Relaxed structures from a DFT study of Mn on Mo's site beside a vacancy of Te in free-standing monolayer 2H-MoTe2

They can include metastable forms and reference structures, such as a clean host or a free molecule. Learned potentials proposed many of the starting structures, and made any amorphous part.

A slab (MnMo80Te161, charge +1), relaxed in r2SCAN+rVV10:
242
Lattice="31.8562 0 0 -15.9281 27.5883 0 0 0 20" pbc="T T F"
Te 3.614 2.022 8.116
Te 28.243 2.022 8.115
Te -1.778 5.128 8.103
Te 1.778 5.128 8.103
Te 7.127 2.044 8.194
Te 10.642 2.046 8.206
Te 14.166 2.046 8.204
Te 17.691 2.046 8.204
Te 21.214 2.046 8.206
Te 24.73 2.044 8.194
Te 8.863 5.115 8.201
Te 12.397 5.115 8.204
Te 15.928 5.114 8.206
Te 19.459 5.115 8.204
Te 22.994 5.115 8.201
Te -3.553 8.195 8.185
Te 3.553 8.195 8.185
Te 7.09 8.182 8.196
Te 10.625 8.179 8.209
Te 14.161 8.18 8.204
Te 17.695 8.18 8.204
Te 21.231 8.179 8.209
Te 24.766 8.182 8.196
Te -5.313 11.243 8.214
Te -1.768 11.237 8.196
Te 1.768 11.237 8.196
Te 5.313 11.243 8.214
Te 8.855 11.243 8.203
Te 12.392 11.243 8.204
Te 15.928 11.243 8.206
Te 19.464 11.243 8.204
Te 23.002 11.243 8.203
Te -7.081 14.304 8.203
Te -3.54 14.301 8.204
Te 0 14.298 8.212
Te 3.54 14.301 8.204
Te 7.081 14.304 8.203
Te 10.621 14.305 8.207
Te 14.16 14.306 8.205
Te 17.697 14.306 8.205
Te 21.235 14.305 8.207
Te -8.847 17.365 8.205
Te -5.308 17.365 8.207
Te -1.769 17.364 8.205
Te 1.769 17.364 8.205
Te 5.308 17.365 8.207
Te 8.847 17.365 8.205
Te 12.389 17.368 8.204
Te 15.928 17.371 8.208
Te 19.467 17.368 8.204
Te -10.611 20.425 8.207
Te -7.073 20.429 8.204
Te -3.537 20.43 8.206
Te 0 20.43 8.206
Te 3.537 20.43 8.206
Te 7.073 20.429 8.204
Te 10.611 20.425 8.206
Te 14.156 20.435 8.206
Te 17.7 20.435 8.206
Te -12.361 23.479 8.185
Te -8.834 23.494 8.209
Te -5.3 23.495 8.206
Te -1.767 23.497 8.205
Te 1.766 23.497 8.205
Te 5.3 23.497 8.205
Te 8.834 23.494 8.209
Te 12.361 23.479 8.185
Te 15.928 23.518 8.236
Te -14.091 26.578 8.195
Te -10.575 26.556 8.206
Te -7.055 26.565 8.203
Te -3.528 26.564 8.204
Te 0 26.565 8.205
Te 3.528 26.564 8.204
Te 7.055 26.565 8.203
Te 10.574 26.556 8.206
Te 14.091 26.578 8.195
Te 5.301 5.114 8.259
Te 26.555 5.114 8.259
Te 0 8.128 8.274
Mo 7.111 0.006 10.001
Mo 10.635 -0.001 10
Mo 14.163 0.002 10.001
Mo 17.693 0.002 10.001
Mo 21.221 0.002 10.001
Mo 24.746 0.007 10
Mo 3.631 0.063 10.001
Mo 28.225 0.063 10
Te 0.001 1.931 10.002
Mo 5.342 3.001 10
Mo 26.515 3 10
Mo 8.872 3.07 10.001
Mo 12.403 3.072 10.001
Mo 15.928 3.07 10.001
Mo 19.453 3.072 10.001
Mo 22.985 3.069 10.001
Mo 2.186 3.296 10
Mo 29.671 3.295 10
Mo 0 5.972 10
Mo 10.627 6.13 10.001
Mo 14.161 6.138 10.001
Mo 17.695 6.138 10.001
Mo 21.229 6.132 10.001
Mo -3.462 6.177 10
Mo 3.462 6.178 10
Mo 7.106 6.152 10
Mo 24.75 6.152 10
Mo -1.815 9.206 10
Mo 1.815 9.206 10
Mo 5.318 9.186 10
Mo 8.849 9.202 10.001
Mo 12.395 9.203 10.001
Mo 15.928 9.2 10.001
Mo 19.461 9.203 10.001
Mo 23.007 9.202 10.001
Mo 26.538 9.186 10
Mo 0 12.243 10
Mo -3.528 12.26 10
Mo 3.528 12.26 10
Mo 7.089 12.265 10
Mo 10.623 12.261 10.001
Mo 14.159 12.265 10.001
Mo 17.698 12.265 10.001
Mo 21.234 12.261 10.001
Mo 24.767 12.265 10
Mo -8.848 15.325 10.001
Mo -5.31 15.32 10
Mo -1.774 15.322 10
Mo 1.774 15.322 10
Mo 5.31 15.32 10
Mo 8.848 15.325 10.001
Mo 12.391 15.328 10.001
Mo 15.928 15.327 10.001
Mo 19.465 15.328 10.001
Mo -7.078 18.388 10.001
Mo -3.537 18.387 10.001
Mo 0 18.385 10.001
Mo 3.537 18.387 10.001
Mo 7.078 18.388 10.001
Mo 10.617 18.384 10.001
Mo 14.155 18.394 10.001
Mo 17.701 18.394 10.001
Mo 21.239 18.384 10.001
Mo -8.842 21.45 10.001
Mo 8.842 21.45 10.001
Mo -12.379 21.455 10.001
Mo -5.306 21.453 10.001
Mo -1.769 21.454 10.001
Mo 1.769 21.454 10.001
Mo 5.306 21.453 10.001
Mo 12.379 21.455 10.001
Mo 15.928 21.453 10.001
Mo -14.082 24.511 10.001
Mo -10.617 24.51 10.001
Mo -7.066 24.524 10.001
Mo -3.533 24.521 10.001
Mo 0 24.521 10.001
Mo 3.533 24.521 10.001
Mo 7.066 24.524 10.001
Mo 10.617 24.511 10.001
Mo 14.082 24.512 10.001
Mn 15.927 26.894 10.002
Te 5.301 5.114 11.741
Te 26.556 5.114 11.741
Te 0 8.128 11.726
Te 7.127 2.044 11.807
Te 10.642 2.046 11.795
Te 14.166 2.046 11.798
Te 17.691 2.046 11.798
Te 21.215 2.046 11.796
Te 24.73 2.044 11.807
Te 8.862 5.115 11.8
Te 12.397 5.115 11.798
Te 15.928 5.114 11.796
Te 19.459 5.115 11.798
Te 22.994 5.115 11.8
Te -3.553 8.195 11.815
Te 3.553 8.195 11.815
Te 7.089 8.182 11.805
Te 10.625 8.179 11.792
Te 14.161 8.18 11.797
Te 17.695 8.18 11.797
Te 21.231 8.179 11.792
Te 24.767 8.182 11.805
Te -5.313 11.243 11.787
Te -1.768 11.237 11.804
Te 1.768 11.237 11.804
Te 5.313 11.243 11.787
Te 8.854 11.243 11.798
Te 12.392 11.243 11.797
Te 15.928 11.243 11.796
Te 19.464 11.243 11.797
Te 23.002 11.243 11.798
Te -7.081 14.304 11.798
Te -3.54 14.301 11.797
Te 0 14.297 11.789
Te 3.54 14.301 11.797
Te 7.081 14.304 11.798
Te 10.621 14.305 11.794
Te 14.16 14.306 11.797
Te 17.697 14.306 11.797
Te 21.235 14.305 11.794
Te -8.847 17.365 11.796
Te -5.308 17.365 11.794
Te -1.769 17.364 11.796
Te 1.769 17.364 11.796
Te 5.308 17.365 11.794
Te 8.847 17.365 11.796
Te 12.389 17.368 11.797
Te 15.928 17.371 11.794
Te 19.467 17.368 11.797
Te -10.611 20.425 11.795
Te -7.073 20.429 11.797
Te -3.537 20.43 11.796
Te 0 20.429 11.795
Te 3.537 20.43 11.796
Te 7.073 20.429 11.797
Te 10.611 20.425 11.795
Te 14.156 20.435 11.796
Te 17.7 20.435 11.796
Te -12.36 23.479 11.817
Te -8.834 23.494 11.792
Te -5.3 23.495 11.795
Te -1.767 23.496 11.796
Te 1.767 23.496 11.796
Te 5.3 23.497 11.796
Te 8.834 23.494 11.792
Te 12.361 23.479 11.816
Te 15.928 23.518 11.766
Te -14.09 26.577 11.808
Te -10.574 26.556 11.795
Te -7.055 26.565 11.798
Te -3.528 26.564 11.797
Te 0 26.565 11.796
Te 3.528 26.564 11.797
Te 7.055 26.565 11.798
Te 10.574 26.556 11.795
Te 14.09 26.578 11.808
Te 3.614 2.023 11.885
Te 28.244 2.022 11.885
Te -1.778 5.128 11.896
Te 1.778 5.129 11.897

A slab (MnMo35Te71, net moment 1 μB), relaxed in rev-vdW-DF2:
107
Lattice="21.2289 0 0 -10.6145 18.3848 0 0 0 20" pbc="T T F"
Te 3.619 2.028 8.073
Te 17.656 2.013 8.086
Te -1.767 5.102 8.084
Te 1.781 5.093 8.092
Te 3.54 8.189 8.147
Te 7.039 14.271 8.148
Te 8.795 17.359 8.12
Te 7.124 2.036 8.166
Te 10.623 2.037 8.218
Te 14.125 2.031 8.155
Te 8.852 5.111 8.172
Te 12.387 5.108 8.174
Te -3.543 8.186 8.155
Te 7.078 8.172 8.173
Te 10.615 8.177 8.222
Te 14.152 8.172 8.172
Te -5.311 11.237 8.224
Te -1.768 11.226 8.169
Te 1.758 11.227 8.168
Te 5.297 11.225 8.225
Te 8.842 11.241 8.173
Te 12.381 11.249 8.18
Te -7.07 14.308 8.154
Te -3.536 14.296 8.184
Te -0.003 14.286 8.214
Te 3.521 14.285 8.172
Te 1.764 17.349 8.172
Te -8.862 17.442 8.208
Te -5.292 17.37 8.232
Te -1.754 17.352 8.171
Te 5.281 5.103 8.287
Te 15.954 5.087 8.285
Te 0.004 8.106 8.288
Te 10.601 14.343 8.27
Te 5.298 17.355 8.252
Mo 7.143 0.016 10
Mo 14.095 0.026 10
Mo 3.568 0.126 10
Mo 17.736 0.064 10
Te 0.014 1.891 9.999
Mo 5.34 2.946 10
Mo 15.905 2.922 10
Mo 8.839 3.085 10
Mo 12.417 3.077 10
Mo 2.206 3.255 10
Mo 19.051 3.269 10
Mo -0.001 5.917 10
Mo 10.619 6.097 10
Mo -3.413 6.193 10
Mo 3.414 6.213 10
Mo 7.129 6.159 10
Mo 14.113 6.154 10
Mo 5.298 9.145 10
Mo -1.833 9.211 10
Mo 1.839 9.216 10
Mo 8.814 9.218 10
Mo 12.415 9.216 10
Mo 15.923 9.153 10
Mo -0.004 12.214 10
Mo 10.604 12.226 10
Mo -3.504 12.264 10
Mo 3.491 12.265 10
Mo 7.096 12.272 10
Mo 14.124 12.294 10
Mo 5.298 15.246 10
Mo -5.319 15.28 10
Mo -1.784 15.331 10
Mo 1.788 15.324 10
Mo -8.747 15.371 10
Mo 8.698 15.359 10
Mn 10.497 17.701 10
Mo 0.007 18.343 10
Te 5.281 5.103 11.712
Te 15.954 5.088 11.715
Te 0.004 8.106 11.711
Te 10.601 14.343 11.73
Te 5.298 17.355 11.748
Te 7.124 2.036 11.834
Te 10.623 2.037 11.782
Te 14.125 2.031 11.845
Te 8.852 5.111 11.828
Te 12.387 5.108 11.826
Te -3.542 8.186 11.845
Te 7.078 8.172 11.827
Te 10.615 8.177 11.778
Te 14.152 8.172 11.828
Te -5.311 11.237 11.777
Te -1.767 11.226 11.831
Te 1.758 11.227 11.832
Te 5.297 11.225 11.776
Te 8.842 11.241 11.827
Te 12.381 11.248 11.821
Te -7.07 14.308 11.847
Te -3.536 14.296 11.817
Te -0.003 14.286 11.786
Te 3.521 14.285 11.828
Te 1.764 17.349 11.829
Te -8.862 17.442 11.793
Te -5.291 17.37 11.768
Te -1.754 17.352 11.83
Te 3.619 2.028 11.927
Te 17.656 2.013 11.914
Te -1.767 5.102 11.916
Te 1.781 5.093 11.907
Te 3.54 8.189 11.853
Te 7.039 14.271 11.852
Te 8.795 17.359 11.881

A slab (MnMo80Te161, net moment 1 μB), relaxed in r2SCAN+rVV10:
242
Lattice="31.8562 0 0 -15.9281 27.5883 0 0 0 20" pbc="T T F"
Te 3.632 2.028 8.104
Te 28.253 2.015 8.124
Te -1.771 5.125 8.099
Te 1.786 5.118 8.117
Te 7.138 2.037 8.193
Te 10.644 2.042 8.211
Te 14.168 2.043 8.2
Te 17.693 2.043 8.202
Te 21.217 2.043 8.207
Te 24.732 2.038 8.192
Te 8.86 5.114 8.195
Te 12.396 5.113 8.203
Te 15.929 5.112 8.207
Te 19.463 5.113 8.203
Te 22.999 5.11 8.2
Te -3.546 8.192 8.184
Te 3.549 8.207 8.172
Te 7.084 8.18 8.197
Te 10.62 8.178 8.212
Te 14.16 8.179 8.202
Te 17.697 8.179 8.203
Te 21.235 8.177 8.21
Te 24.773 8.176 8.197
Te -5.309 11.241 8.216
Te -1.766 11.236 8.195
Te 1.767 11.244 8.193
Te 5.31 11.245 8.218
Te 8.851 11.244 8.2
Te 12.39 11.244 8.203
Te 15.928 11.245 8.206
Te 19.466 11.244 8.203
Te 23.005 11.242 8.203
Te -7.08 14.306 8.202
Te -3.539 14.301 8.202
Te -0.001 14.3 8.212
Te 3.538 14.305 8.2
Te 7.078 14.305 8.201
Te 10.618 14.306 8.207
Te 14.159 14.309 8.203
Te 17.697 14.31 8.204
Te 21.236 14.309 8.208
Te -8.848 17.371 8.204
Te -5.307 17.366 8.207
Te -1.769 17.365 8.202
Te 1.767 17.366 8.202
Te 5.304 17.365 8.206
Te 8.842 17.364 8.202
Te 12.386 17.37 8.203
Te 15.927 17.378 8.209
Te 19.466 17.375 8.202
Te -10.614 20.436 8.211
Te -7.072 20.431 8.2
Te -3.535 20.429 8.203
Te 0 20.428 8.205
Te 3.534 20.428 8.203
Te 7.067 20.426 8.202
Te 10.603 20.421 8.207
Te 14.152 20.44 8.203
Te 17.698 20.447 8.205
Te -12.362 23.495 8.175
Te -8.832 23.499 8.209
Te -5.295 23.494 8.206
Te -1.763 23.494 8.201
Te 1.766 23.494 8.202
Te 5.294 23.492 8.205
Te 8.823 23.488 8.205
Te 12.343 23.469 8.178
Te -14.12 26.614 8.214
Te -10.575 26.568 8.225
Te -7.041 26.557 8.192
Te -3.521 26.56 8.201
Te 0.002 26.562 8.204
Te 3.527 26.561 8.202
Te 7.049 26.559 8.199
Te 10.565 26.55 8.213
Te 14.066 26.558 8.176
Te 5.289 5.111 8.281
Te 26.565 5.107 8.262
Te 0.009 8.125 8.282
Te 15.925 23.536 8.251
Mo 7.153 0.001 9.999
Mo 14.167 0 9.999
Mo 17.696 -0.001 9.999
Mo 24.729 0.003 10
Mo 28.233 0.042 10
Mo 3.618 0.1 10
Te 0.015 1.893 10.001
Mo 5.349 2.974 9.999
Mo 26.514 2.99 10
Mo 8.875 3.078 9.999
Mo 12.413 3.07 9.999
Mo 15.931 3.064 9.999
Mo 19.454 3.07 9.999
Mo 22.988 3.067 9.999
Mo 2.193 3.266 10
Mo 29.691 3.296 10
Mo -0.006 5.963 10
Mo 10.624 6.125 9.999
Mo 14.16 6.138 9.999
Mo 17.699 6.137 9.999
Mo 21.233 6.126 9.999
Mo 24.752 6.146 9.999
Mo -3.455 6.179 10
Mo 3.443 6.217 10
Mo 7.118 6.154 9.999
Mo -1.814 9.209 10
Mo 1.827 9.221 10
Mo 5.309 9.185 9.999
Mo 8.843 9.208 9.999
Mo 12.396 9.204 9.999
Mo 15.928 9.199 9.999
Mo 19.463 9.203 9.999
Mo 23.013 9.201 9.999
Mo 26.544 9.183 9.999
Mo -0.001 12.246 9.999
Mo -3.524 12.262 9.999
Mo 3.523 12.27 9.999
Mo 7.09 12.27 9.999
Mo 10.619 12.261 9.999
Mo 14.157 12.268 9.999
Mo 17.699 12.268 9.999
Mo 21.236 12.261 9.999
Mo 24.769 12.267 9.999
Mo -8.846 15.329 9.999
Mo -5.309 15.32 9.999
Mo -1.775 15.326 9.999
Mo 1.775 15.327 9.999
Mo 5.307 15.32 9.999
Mo 8.843 15.327 9.999
Mo 12.391 15.33 9.999
Mo 15.927 15.33 9.999
Mo 19.464 15.334 9.999
Mo -10.619 18.388 9.999
Mo -7.077 18.392 9.999
Mo -3.534 18.388 9.999
Mo -0.001 18.384 9.999
Mo 3.533 18.388 9.999
Mo 7.075 18.387 9.999
Mo 10.611 18.38 9.999
Mo 14.15 18.4 9.999
Mo 17.702 18.402 9.999
Mo -5.303 21.448 9.999
Mo 5.301 21.448 9.999
Mo 8.831 21.447 9.999
Mo -12.386 21.473 9.999
Mo -8.833 21.453 9.999
Mo -1.767 21.453 9.999
Mo 1.769 21.452 9.999
Mo 12.371 21.452 9.999
Mo 15.922 21.454 9.999
Mo -14.065 24.531 10
Mo -10.618 24.499 9.999
Mo -7.058 24.526 9.999
Mo -3.523 24.517 9.999
Mo 0.002 24.516 9.999
Mo 3.529 24.518 9.999
Mo 7.059 24.52 9.999
Mo 10.601 24.495 10
Mo 14.044 24.511 10
Mn 15.871 26.868 10.001
Mo -5.286 27.574 9.999
Mo 5.291 27.581 9.999
Te 5.289 5.111 11.718
Te 26.565 5.107 11.737
Te 0.009 8.125 11.717
Te 15.925 23.535 11.749
Te 7.138 2.037 11.805
Te 10.644 2.042 11.786
Te 14.169 2.043 11.797
Te 17.693 2.043 11.796
Te 21.217 2.043 11.791
Te 24.732 2.038 11.807
Te 8.86 5.114 11.803
Te 12.396 5.113 11.794
Te 15.929 5.112 11.791
Te 19.462 5.113 11.795
Te 22.999 5.11 11.799
Te -3.546 8.192 11.815
Te 3.549 8.207 11.826
Te 7.084 8.18 11.801
Te 10.621 8.178 11.785
Te 14.16 8.179 11.795
Te 17.697 8.179 11.794
Te 21.235 8.177 11.788
Te 24.772 8.176 11.801
Te -5.309 11.241 11.783
Te -1.766 11.236 11.804
Te 1.767 11.244 11.806
Te 5.31 11.245 11.781
Te 8.852 11.244 11.798
Te 12.39 11.244 11.794
Te 15.928 11.245 11.791
Te 19.466 11.244 11.795
Te 23.005 11.242 11.795
Te -7.08 14.306 11.796
Te -3.539 14.302 11.796
Te -0.001 14.3 11.786
Te 3.538 14.305 11.797
Te 7.078 14.305 11.797
Te 10.618 14.306 11.79
Te 14.159 14.309 11.795
Te 17.697 14.31 11.794
Te 21.236 14.308 11.79
Te -8.848 17.371 11.794
Te -5.307 17.366 11.79
Te -1.769 17.365 11.796
Te 1.767 17.366 11.796
Te 5.304 17.365 11.791
Te 8.842 17.364 11.796
Te 12.386 17.37 11.795
Te 15.927 17.378 11.789
Te 19.466 17.375 11.795
Te -10.613 20.436 11.787
Te -7.071 20.431 11.797
Te -3.535 20.429 11.794
Te 0 20.428 11.792
Te 3.533 20.428 11.795
Te 7.067 20.426 11.796
Te 10.603 20.421 11.791
Te 14.152 20.44 11.795
Te 17.698 20.447 11.793
Te -12.362 23.495 11.823
Te -8.831 23.499 11.79
Te -5.295 23.494 11.791
Te -1.763 23.493 11.796
Te 1.765 23.494 11.795
Te 5.294 23.492 11.793
Te 8.823 23.488 11.793
Te 12.342 23.469 11.821
Te 10.564 26.55 11.786
Te -14.119 26.613 11.786
Te -10.574 26.568 11.774
Te -7.041 26.557 11.806
Te -3.521 26.56 11.796
Te 0.002 26.562 11.793
Te 3.526 26.561 11.796
Te 7.048 26.559 11.799
Te 14.065 26.557 11.825
Te 3.632 2.028 11.895
Te 28.252 2.015 11.876
Te -1.771 5.125 11.901
Te 1.786 5.118 11.882

A slab (MnMo35Te71, charge -1, net moment 4 μB), relaxed in rev-vdW-DF2:
107
Lattice="21.2289 0 0 -10.6145 18.3848 0 0 0 20" pbc="T T F"
Te 3.614 2.019 8.083
Te 17.616 2.018 8.085
Te -1.776 5.083 8.094
Te 1.777 5.081 8.096
Te -3.537 8.186 8.149
Te 3.537 8.185 8.149
Te -7.039 14.287 8.141
Te 7.038 14.286 8.141
Te 7.117 2.034 8.166
Te 10.615 2.037 8.215
Te 14.113 2.034 8.166
Te 8.847 5.113 8.174
Te 12.383 5.113 8.174
Te 7.077 8.178 8.173
Te 10.615 8.186 8.222
Te 14.152 8.178 8.173
Te -5.3 11.231 8.223
Te -1.76 11.221 8.167
Te 1.759 11.221 8.167
Te 5.299 11.23 8.223
Te 8.845 11.258 8.179
Te 12.384 11.258 8.179
Te -3.521 14.286 8.179
Te 0 14.28 8.21
Te 3.521 14.285 8.179
Te -1.754 17.347 8.17
Te 1.754 17.347 8.17
Te -8.799 17.405 8.186
Te -5.275 17.354 8.231
Te 5.273 17.352 8.229
Te 8.798 17.403 8.185
Te 5.278 5.102 8.281
Te 15.952 5.102 8.281
Te 0 8.095 8.288
Te 10.615 14.371 8.284
Mo 7.146 0.009 9.999
Mo 14.084 0.008 9.999
Mo 3.595 0.106 10.001
Mo 17.632 0.1 10.001
Te -0.001 1.824 10.004
Mo 5.339 2.952 9.999
Mo 15.89 2.953 9.999
Mo 8.833 3.083 9.998
Mo 12.396 3.083 9.998
Mo 2.175 3.235 10
Mo 19.054 3.24 10
Mo 0 5.91 9.999
Mo 10.615 6.105 9.998
Mo -3.416 6.207 9.999
Mo 3.416 6.206 9.999
Mo 7.121 6.161 9.998
Mo 14.109 6.162 9.998
Mo 5.296 9.15 9.998
Mo -1.832 9.21 9.998
Mo 1.832 9.21 9.998
Mo 8.813 9.226 9.998
Mo 12.416 9.226 9.998
Mo 15.933 9.15 9.998
Mo 0 12.211 9.998
Mo 10.615 12.241 10
Mo -7.09 12.287 10
Mo -3.492 12.259 9.999
Mo 3.491 12.258 9.999
Mo 7.09 12.286 10
Mo -5.298 15.261 10
Mo -1.778 15.323 9.999
Mo 1.777 15.323 9.999
Mo 5.298 15.26 10
Mo -8.681 15.356 10.002
Mo 8.681 15.354 10.002
Mn 10.613 17.622 10.004
Mo 0 18.342 9.998
Te 5.278 5.103 11.716
Te 15.951 5.103 11.716
Te 0 8.095 11.709
Te 10.615 14.37 11.719
Te 7.118 2.034 11.831
Te 10.615 2.037 11.781
Te 14.112 2.034 11.831
Te 8.847 5.114 11.822
Te 12.382 5.113 11.822
Te -3.537 8.186 11.848
Te 3.537 8.185 11.848
Te 7.077 8.177 11.823
Te 10.615 8.186 11.774
Te 14.152 8.178 11.823
Te -5.299 11.23 11.775
Te -1.759 11.221 11.83
Te 1.759 11.22 11.83
Te 5.299 11.229 11.775
Te 8.845 11.257 11.82
Te 12.384 11.257 11.82
Te -3.52 14.285 11.819
Te 0 14.28 11.787
Te 3.52 14.285 11.819
Te -1.753 17.347 11.827
Te 1.753 17.347 11.827
Te -8.796 17.404 11.819
Te -5.273 17.354 11.77
Te 5.272 17.352 11.771
Te 8.794 17.402 11.82
Te 3.615 2.02 11.917
Te 17.615 2.019 11.915
Te -1.777 5.084 11.904
Te 1.777 5.082 11.902
Te -7.037 14.286 11.86
Te 7.036 14.285 11.86

A slab (MnMo80Te161, charge -1, net moment 4 μB), relaxed in r2SCAN+rVV10:
242
Lattice="31.8562 0 0 -15.9281 27.5883 0 0 0 20" pbc="T T F"
Te 3.613 2.011 8.127
Te 28.244 2.012 8.125
Te -1.777 5.13 8.11
Te 1.776 5.128 8.11
Te 7.124 2.031 8.194
Te 10.637 2.038 8.209
Te 14.164 2.041 8.197
Te 17.691 2.041 8.196
Te 21.219 2.04 8.206
Te 24.732 2.032 8.191
Te 8.85 5.108 8.195
Te 12.391 5.11 8.199
Te 15.928 5.111 8.203
Te 19.466 5.111 8.2
Te 23.006 5.109 8.196
Te -3.543 8.21 8.174
Te 3.542 8.209 8.172
Te 7.077 8.176 8.194
Te 10.616 8.175 8.208
Te 14.159 8.178 8.198
Te 17.699 8.178 8.2
Te 21.241 8.176 8.211
Te 24.779 8.178 8.198
Te -5.307 11.247 8.219
Te -1.766 11.249 8.193
Te 1.764 11.249 8.191
Te 5.306 11.246 8.214
Te 8.848 11.243 8.197
Te 12.389 11.244 8.199
Te 15.929 11.245 8.204
Te 19.469 11.244 8.203
Te 23.008 11.244 8.202
Te -7.077 14.307 8.204
Te -3.538 14.308 8.202
Te -0.001 14.306 8.211
Te 3.537 14.307 8.197
Te 7.076 14.306 8.196
Te 10.618 14.308 8.204
Te 14.16 14.312 8.201
Te 17.699 14.312 8.203
Te 21.239 14.309 8.211
Te -8.841 17.367 8.206
Te -5.304 17.366 8.209
Te -1.769 17.367 8.201
Te 1.766 17.367 8.198
Te 5.302 17.366 8.202
Te 8.842 17.367 8.197
Te 12.388 17.375 8.199
Te 15.93 17.385 8.213
Te 19.47 17.375 8.204
Te -10.603 20.428 8.217
Te -7.064 20.425 8.202
Te -3.532 20.427 8.203
Te -0.001 20.428 8.202
Te 3.53 20.428 8.198
Te 7.063 20.426 8.194
Te 10.604 20.428 8.21
Te 14.155 20.452 8.203
Te 17.704 20.451 8.206
Te -12.332 23.473 8.164
Te -8.816 23.487 8.209
Te -5.29 23.489 8.206
Te -1.764 23.492 8.199
Te 1.762 23.492 8.196
Te 5.289 23.49 8.2
Te 8.816 23.488 8.201
Te 12.333 23.474 8.159
Te -10.566 26.546 8.223
Te 10.565 26.546 8.217
Te -14.088 26.575 8.204
Te -7.043 26.553 8.196
Te -3.524 26.557 8.199
Te -0.001 26.56 8.201
Te 3.522 26.558 8.196
Te 7.043 26.554 8.191
Te 14.09 26.575 8.201
Te 5.276 5.108 8.276
Te 26.58 5.109 8.276
Te -0.001 8.134 8.286
Te 15.93 23.558 8.282
Mo 14.165 -0.002 9.995
Mo 17.691 -0.002 9.993
Mo 28.224 0.049 10
Mo 3.632 0.051 10.003
Te 0.001 1.859 10.004
Mo 5.344 2.978 10
Mo 26.512 2.979 9.998
Mo 8.868 3.069 9.997
Mo 12.407 3.067 9.995
Mo 15.928 3.061 9.993
Mo 19.449 3.067 9.994
Mo 22.988 3.069 9.996
Mo 2.16 3.286 10.001
Mo 29.698 3.287 10
Mo 0 5.973 10
Mo 10.619 6.123 9.995
Mo 14.157 6.136 9.993
Mo 17.699 6.136 9.994
Mo 21.237 6.123 9.996
Mo -3.44 6.221 10
Mo 3.439 6.221 9.999
Mo 7.107 6.151 9.997
Mo 24.749 6.15 9.998
Mo -5.306 9.188 10
Mo -1.824 9.23 10
Mo 1.824 9.23 9.998
Mo 5.306 9.188 9.996
Mo 8.839 9.206 9.994
Mo 12.393 9.202 9.993
Mo 15.928 9.198 9.994
Mo 19.463 9.202 9.996
Mo 23.017 9.206 9.999
Mo -7.088 12.271 10.001
Mo -3.521 12.274 10
Mo 0 12.255 9.999
Mo 3.521 12.274 9.996
Mo 7.088 12.271 9.994
Mo 10.618 12.261 9.993
Mo 14.156 12.268 9.994
Mo 17.701 12.268 9.997
Mo 21.239 12.261 9.999
Mo -8.841 15.329 10.001
Mo -5.306 15.322 10.001
Mo -1.775 15.331 9.999
Mo 1.775 15.331 9.997
Mo 5.306 15.322 9.994
Mo 8.841 15.329 9.994
Mo 12.391 15.334 9.995
Mo 15.928 15.331 9.997
Mo 19.465 15.334 10
Mo -10.611 18.378 10.002
Mo -7.072 18.388 10.002
Mo -3.531 18.389 10
Mo 0 18.386 9.997
Mo 3.531 18.389 9.995
Mo 7.072 18.388 9.994
Mo 10.611 18.378 9.995
Mo 14.146 18.406 9.997
Mo 17.71 18.406 10
Mo -8.819 21.446 10.003
Mo -5.296 21.444 10.001
Mo 5.296 21.444 9.994
Mo 8.819 21.445 9.995
Mo 15.928 21.446 10.001
Mo -12.374 21.466 10.003
Mo -1.766 21.452 9.997
Mo 1.766 21.452 9.995
Mo 12.374 21.466 9.997
Mo -13.995 24.515 10.004
Mo -10.597 24.478 10.003
Mo -7.049 24.518 10.001
Mo -3.521 24.515 9.998
Mo 0 24.514 9.995
Mo 3.521 24.515 9.993
Mo 7.049 24.518 9.994
Mo 10.596 24.477 9.997
Mo 13.995 24.515 10.001
Mn 15.928 26.836 10.006
Mo -8.782 27.581 10.001
Mo -5.285 27.573 9.998
Mo 5.285 27.572 9.994
Mo 8.782 27.581 9.996
Te 5.278 5.109 11.72
Te 26.579 5.108 11.72
Te 0.001 8.135 11.713
Te 15.927 23.556 11.722
Te 7.126 2.033 11.805
Te 10.639 2.04 11.784
Te 14.166 2.041 11.792
Te 17.691 2.041 11.791
Te 21.217 2.039 11.782
Te 24.73 2.031 11.802
Te 8.852 5.109 11.797
Te 12.392 5.111 11.789
Te 15.928 5.111 11.784
Te 19.464 5.11 11.789
Te 23.004 5.108 11.797
Te -3.543 8.21 11.826
Te 3.544 8.211 11.824
Te 7.079 8.178 11.797
Te 10.616 8.176 11.78
Te 14.158 8.178 11.789
Te 17.697 8.177 11.79
Te 21.239 8.175 11.783
Te 24.778 8.176 11.8
Te -5.307 11.246 11.782
Te -1.764 11.249 11.807
Te 1.766 11.25 11.805
Te 5.308 11.247 11.776
Te 8.849 11.243 11.791
Te 12.388 11.243 11.788
Te 15.927 11.244 11.786
Te 19.467 11.243 11.792
Te 23.007 11.242 11.797
Te -7.077 14.306 11.799
Te -3.537 14.308 11.799
Te 0.001 14.306 11.785
Te 3.539 14.308 11.794
Te 7.077 14.307 11.791
Te 10.617 14.308 11.783
Te 14.158 14.311 11.79
Te 17.696 14.311 11.793
Te 21.238 14.307 11.79
Te -8.841 17.367 11.798
Te -5.302 17.366 11.793
Te -1.766 17.368 11.796
Te 1.768 17.368 11.794
Te 5.303 17.366 11.786
Te 8.841 17.367 11.79
Te 12.386 17.374 11.792
Te 15.927 17.383 11.783
Te 19.469 17.374 11.797
Te -10.603 20.427 11.788
Te -7.062 20.426 11.801
Te -3.529 20.428 11.796
Te 0.001 20.429 11.791
Te 3.531 20.428 11.791
Te 7.062 20.425 11.793
Te 10.602 20.426 11.781
Te 14.152 20.45 11.794
Te 17.702 20.45 11.797
Te -12.331 23.472 11.843
Te -8.814 23.488 11.796
Te -5.287 23.49 11.793
Te -1.761 23.493 11.794
Te 1.763 23.492 11.792
Te 5.288 23.489 11.787
Te 8.814 23.487 11.789
Te 12.329 23.472 11.838
Te -10.563 26.547 11.783
Te 10.562 26.546 11.778
Te -14.087 26.574 11.806
Te -7.04 26.555 11.804
Te -3.521 26.559 11.794
Te 0.001 26.561 11.788
Te 3.522 26.558 11.791
Te 7.041 26.553 11.798
Te 14.085 26.572 11.804
Te 3.615 2.014 11.877
Te 28.242 2.013 11.873
Te -1.777 5.129 11.89
Te 1.778 5.13 11.89
